Relaxed structures from a DFT study of the reaction SiCl2* → SiCl* + Cl* on Ni/Si-terminated NiSi(111) precovered with 3.5 Cl per nm²

They can include metastable forms and reference structures, such as a clean host or a free molecule. Learned potentials proposed many of the starting structures, and made any amorphous part.

A slab (Cl4Ni42Si48), relaxed in rev-vdW-DF2 with the first 51 atoms held:
94
Lattice="12.2077 0 0 -3.6401 9.4845 0 0 0 25" pbc="T T F"
Si 10.925 0.632 6
Si 5.643 3.794 6
Si 0.36 6.955 6
Ni 10.224 2.833 6.214
Ni 4.942 5.995 6.214
Ni -0.341 9.156 6.214
Si 5.426 0.475 6.349
Si 0.144 3.637 6.349
Si 7.069 6.798 6.349
Si 1.746 1.488 6.425
Si 8.671 4.65 6.425
Si 3.389 7.811 6.425
Ni 3.874 2.291 6.56
Ni -1.409 5.453 6.56
Ni 5.516 8.614 6.56
Si 8.455 1.331 6.774
Si 3.172 4.492 6.774
Si -2.11 7.654 6.774
Ni 6.365 2.25 7.511
Ni 1.083 5.412 7.511
Ni 8.008 8.573 7.511
Ni -0.119 1.743 7.78
Ni 6.806 4.905 7.78
Ni 1.523 8.066 7.78
Si 9.998 2.662 8.517
Si 4.716 5.824 8.517
Si -0.567 8.985 8.517
Ni 2.372 1.702 8.731
Ni 9.297 4.863 8.731
Ni 4.015 8.025 8.731
Si 6.102 0.357 8.942
Si 4.499 2.505 8.866
Si 0.82 3.518 8.942
Si -0.783 5.667 8.866
Si 7.745 6.68 8.942
Si 6.142 8.828 8.866
Ni 8.229 1.16 9.077
Ni 2.947 4.321 9.077
Ni -2.336 7.483 9.077
Si 0.603 0.2 9.291
Si 7.528 3.361 9.291
Si 2.246 6.522 9.291
Ni 10.721 1.119 10.028
Ni 5.438 4.28 10.028
Ni 0.156 7.441 10.028
Ni 4.236 0.612 10.296
Ni -1.046 3.773 10.296
Ni 5.879 6.934 10.296
Si 2.147 1.531 11.033
Si 9.072 4.692 11.033
Si 3.789 7.854 11.033
Ni 8.359 6.896 11.217
Ni 6.714 0.581 11.29
Ni 1.427 3.729 11.254
Si 8.867 1.368 11.434
Si 5.181 2.394 11.406
Si 3.573 4.524 11.408
Si -1.705 7.667 11.428
Si -0.12 5.546 11.467
Si 6.81 8.709 11.456
Ni 0.384 0.002 11.579
Ni 7.325 3.206 11.639
Ni 2.029 6.33 11.57
Si -0.325 2.216 11.766
Si 6.615 5.397 11.773
Si 1.328 8.538 11.764
Ni 9.758 3.144 12.647
Ni 4.482 6.296 12.615
Ni -0.794 9.454 12.578
Ni 3.299 2.593 12.802
Ni 4.931 8.925 12.819
Ni -2.016 5.767 12.852
Ni 5.726 2.425 13.603
Si 1.279 3.41 13.64
Si 8.21 6.692 13.591
Si 6.528 0.184 13.671
Ni 0.477 5.659 13.664
Ni 7.374 8.852 13.687
Si 0.947 0.029 13.947
Ni -0.474 1.844 13.935
Ni 6.432 5.003 13.94
Si 2.583 6.393 13.936
Ni 1.117 8.153 13.932
Si 9.54 1.167 14.033
Si 4.231 4.322 13.961
Si -1.077 7.524 14.02
Si 7.85 2.902 14.059
Si 4.149 0.93 14.244
Si -1.079 4.116 14.254
Si 5.808 7.284 14.258
Cl 7.614 4.198 15.841
Cl 3.623 1.014 16.267
Cl -1.291 4.109 16.334
Cl 5.317 7.332 16.29
